Relaxed structures from a DFT study of atomic H adsorbed on Rh(111) precovered with 23.8 B per nm²

They can include metastable forms and reference structures, such as a clean host or a free molecule. Learned potentials proposed many of the starting structures, and made any amorphous part.

A slab (B24HRh64), relaxed in rev-vdW-DF2 with the first 32 atoms held:
89
Lattice="10.7803 0 0 -5.3901 9.336 0 0 0 25" pbc="T T F"
Rh 0 1.556 6
Rh 2.695 1.556 6
Rh 5.39 1.556 6
Rh 8.085 1.556 6
Rh -1.347 3.89 6
Rh 1.347 3.89 6
Rh 4.043 3.89 6
Rh 6.738 3.89 6
Rh -2.695 6.224 6
Rh 0 6.224 6
Rh 2.695 6.224 6
Rh 5.39 6.224 6
Rh -4.043 8.558 6
Rh -1.348 8.558 6
Rh 1.348 8.558 6
Rh 4.043 8.558 6
Rh 1.347 0.778 8.2
Rh 4.043 0.778 8.2
Rh 6.738 0.778 8.2
Rh 9.433 0.778 8.2
Rh 0 3.112 8.2
Rh 2.695 3.112 8.2
Rh 5.39 3.112 8.2
Rh 8.085 3.112 8.2
Rh -1.347 5.446 8.2
Rh 1.347 5.446 8.2
Rh 4.043 5.446 8.2
Rh 6.738 5.446 8.2
Rh -2.695 7.78 8.2
Rh 0 7.78 8.2
Rh 2.695 7.78 8.2
Rh 5.39 7.78 8.2
Rh 4.087 2.347 10.322
Rh 6.725 2.393 10.311
Rh 0.003 4.684 10.307
Rh -1.349 6.954 10.346
Rh 8.068 0.057 10.406
Rh -1.316 2.341 10.391
Rh 1.37 2.312 10.387
Rh -3.994 6.958 10.406
Rh 3.979 6.973 10.428
Rh 1.325 7.053 10.41
Rh -2.613 9.313 10.448
Rh 0.008 0.037 10.533
Rh 5.413 0.049 10.518
Rh 8.091 4.632 10.465
Rh 2.686 4.668 10.455
Rh 5.405 4.664 10.729
B 5.403 7.661 11.771
B 2.789 2.982 11.94
B -1.161 5.334 11.95
B 1.599 8.429 12.03
B 1.709 1.134 12.093
B 6.914 3.632 12.054
B 9.271 1.286 12.193
B 3.84 4.678 12.22
Rh 0.924 3.839 12.501
Rh 7.108 1.369 12.624
Rh -1.137 8.042 12.597
Rh 3.956 1.32 12.673
Rh 2.241 6.209 12.729
Rh -3.8 8.514 12.828
Rh -1.767 3.336 12.854
Rh -3.121 5.805 12.915
Rh 3.717 8.632 12.861
Rh 4.935 6.172 13.169
Rh 0.108 1.369 13.635
Rh 5.928 3.619 13.838
Rh 3.185 3.672 13.979
Rh -0.549 5.681 13.951
Rh 1.142 8.503 14.087
B 5.89 1.32 14.257
B -0.218 3.508 14.291
B -2.288 7.21 14.251
B 1.319 2.813 14.646
B 6.359 5.549 14.557
B -0.675 7.739 14.618
B 5.659 8.809 14.617
B 4.577 0.228 14.712
B 4.407 2.07 14.664
B 1.166 4.524 14.702
B 1.464 6.21 14.692
B 2.791 7.24 14.667
B 4.324 7.722 14.741
Rh 2.51 1.042 14.965
B -3.52 8.284 14.987
B 5.936 7.16 15.054
B -1.929 8.41 15.642
H -1.829 8.149 16.814

A slab (B24HRh64), relaxed in rev-vdW-DF2 with the first 32 atoms held:
89
Lattice="10.7803 0 0 -5.3901 9.336 0 0 0 25" pbc="T T F"
Rh 0 1.556 6
Rh 2.695 1.556 6
Rh 5.39 1.556 6
Rh 8.085 1.556 6
Rh -1.347 3.89 6
Rh 1.347 3.89 6
Rh 4.043 3.89 6
Rh 6.738 3.89 6
Rh -2.695 6.224 6
Rh 0 6.224 6
Rh 2.695 6.224 6
Rh 5.39 6.224 6
Rh -4.043 8.558 6
Rh -1.348 8.558 6
Rh 1.348 8.558 6
Rh 4.043 8.558 6
Rh 1.347 0.778 8.2
Rh 4.043 0.778 8.2
Rh 6.738 0.778 8.2
Rh 9.433 0.778 8.2
Rh 0 3.112 8.2
Rh 2.695 3.112 8.2
Rh 5.39 3.112 8.2
Rh 8.085 3.112 8.2
Rh -1.347 5.446 8.2
Rh 1.347 5.446 8.2
Rh 4.043 5.446 8.2
Rh 6.738 5.446 8.2
Rh -2.695 7.78 8.2
Rh 0 7.78 8.2
Rh 2.695 7.78 8.2
Rh 5.39 7.78 8.2
Rh 1.365 2.334 10.312
Rh -1.346 6.991 10.344
Rh -0.001 9.327 10.341
Rh 2.753 0.019 10.381
Rh 9.412 2.345 10.395
Rh 4.032 2.362 10.408
Rh 6.703 2.38 10.45
Rh 0.06 4.659 10.441
Rh 2.676 4.691 10.372
Rh -3.98 6.966 10.409
Rh 1.334 7.039 10.409
Rh 3.989 6.992 10.387
Rh 8.053 0.019 10.496
Rh 0.003 0.1 10.516
Rh 5.371 4.661 10.464
Rh -2.7 4.675 10.552
B 5.413 7.748 11.681
B 1.33 8.561 11.93
B -0.994 5.677 11.953
B 1.475 1.29 12.135
B 3.828 4.62 12.127
B 9.87 1.306 12.163
B 7.342 3.61 12.208
B 3.649 2.729 12.476
Rh 5.246 1.395 12.56
Rh 1.615 3.514 12.559
Rh 2.451 6.236 12.643
Rh -0.993 8.205 12.587
Rh -1.223 3.645 12.718
Rh -3.71 8.636 12.745
Rh 7.887 1.577 12.771
Rh 5.185 6.043 12.826
Rh -2.883 5.955 13.099
Rh 4.199 8.629 13.124
Rh 0.257 1.472 13.903
Rh -0.111 5.833 13.909
Rh 6.427 3.75 14.025
Rh 1.491 8.634 13.983
Rh 2.987 1.398 14.102
Rh 3.69 4.046 14.187
B 0.196 3.691 14.269
B 6.426 1.485 14.369
B -1.72 7.053 14.478
B 3.138 7.313 14.532
B -4.936 8.685 14.52
B 4.914 2.293 14.579
B 6.247 5.95 14.597
B -3.341 7.559 14.6
B -0.335 7.998 14.637
B -1.901 8.733 14.612
B 4.981 0.466 14.67
B 1.729 2.986 14.719
B 1.821 6.323 14.658
B 1.551 4.668 14.787
B 4.733 7.23 14.786
B 6.141 7.368 15.688
H 6.218 7.433 16.883

A slab (B24HRh64), relaxed in rev-vdW-DF2 with the first 32 atoms held:
89
Lattice="10.7803 0 0 -5.3901 9.336 0 0 0 25" pbc="T T F"
Rh 0 1.556 6
Rh 2.695 1.556 6
Rh 5.39 1.556 6
Rh 8.085 1.556 6
Rh -1.347 3.89 6
Rh 1.347 3.89 6
Rh 4.043 3.89 6
Rh 6.738 3.89 6
Rh -2.695 6.224 6
Rh 0 6.224 6
Rh 2.695 6.224 6
Rh 5.39 6.224 6
Rh -4.043 8.558 6
Rh -1.348 8.558 6
Rh 1.348 8.558 6
Rh 4.043 8.558 6
Rh 1.347 0.778 8.2
Rh 4.043 0.778 8.2
Rh 6.738 0.778 8.2
Rh 9.433 0.778 8.2
Rh 0 3.112 8.2
Rh 2.695 3.112 8.2
Rh 5.39 3.112 8.2
Rh 8.085 3.112 8.2
Rh -1.347 5.446 8.2
Rh 1.347 5.446 8.2
Rh 4.043 5.446 8.2
Rh 6.738 5.446 8.2
Rh -2.695 7.78 8.2
Rh 0 7.78 8.2
Rh 2.695 7.78 8.2
Rh 5.39 7.78 8.2
Rh 4.095 2.348 10.299
Rh 6.728 2.39 10.31
Rh 0.003 4.679 10.309
Rh 8.082 0.047 10.41
Rh -1.31 2.331 10.393
Rh 1.372 2.291 10.413
Rh 2.683 4.657 10.442
Rh -3.992 6.959 10.405
Rh -1.329 6.982 10.391
Rh 1.329 7.049 10.391
Rh 3.974 6.957 10.42
Rh 0.007 0.017 10.478
Rh 5.425 0.029 10.541
Rh 8.094 4.634 10.466
Rh -2.617 9.322 10.46
Rh 5.415 4.662 10.728
B 5.367 7.62 11.759
B 2.803 3 11.942
B -1.199 5.365 11.924
B 1.627 8.422 12.006
B 6.897 3.646 12.061
B 1.839 1.181 12.177
B 9.328 1.312 12.211
B 3.816 4.72 12.192
Rh 0.946 3.869 12.502
Rh 4.034 1.408 12.65
Rh 7.155 1.382 12.607
Rh 2.241 6.244 12.714
Rh -1.283 8.105 12.69
Rh -1.762 3.357 12.846
Rh -3.906 8.543 12.788
Rh -3.153 5.812 12.933
Rh 3.777 8.672 12.888
Rh 4.943 6.132 13.189
Rh 0.127 1.429 13.677
Rh -0.574 5.672 13.932
Rh 6.062 3.52 13.963
Rh 3.222 3.732 13.977
Rh 1.156 8.509 14.056
B 5.971 1.331 14.271
B -0.198 3.532 14.295
B -2.268 7.066 14.321
B 4.469 2.129 14.63
B 5.548 8.836 14.551
B 4.663 0.249 14.68
B 1.346 2.877 14.705
B 1.177 4.579 14.687
B 6.376 5.633 14.685
B 1.376 6.284 14.666
B 2.764 7.229 14.668
B -0.623 7.669 14.67
B 4.297 7.665 14.764
Rh 2.579 1.139 14.925
B -3.593 8.37 14.987
B 5.911 7.235 15.088
B -1.976 8.524 15.184
H 6.352 4.601 15.458
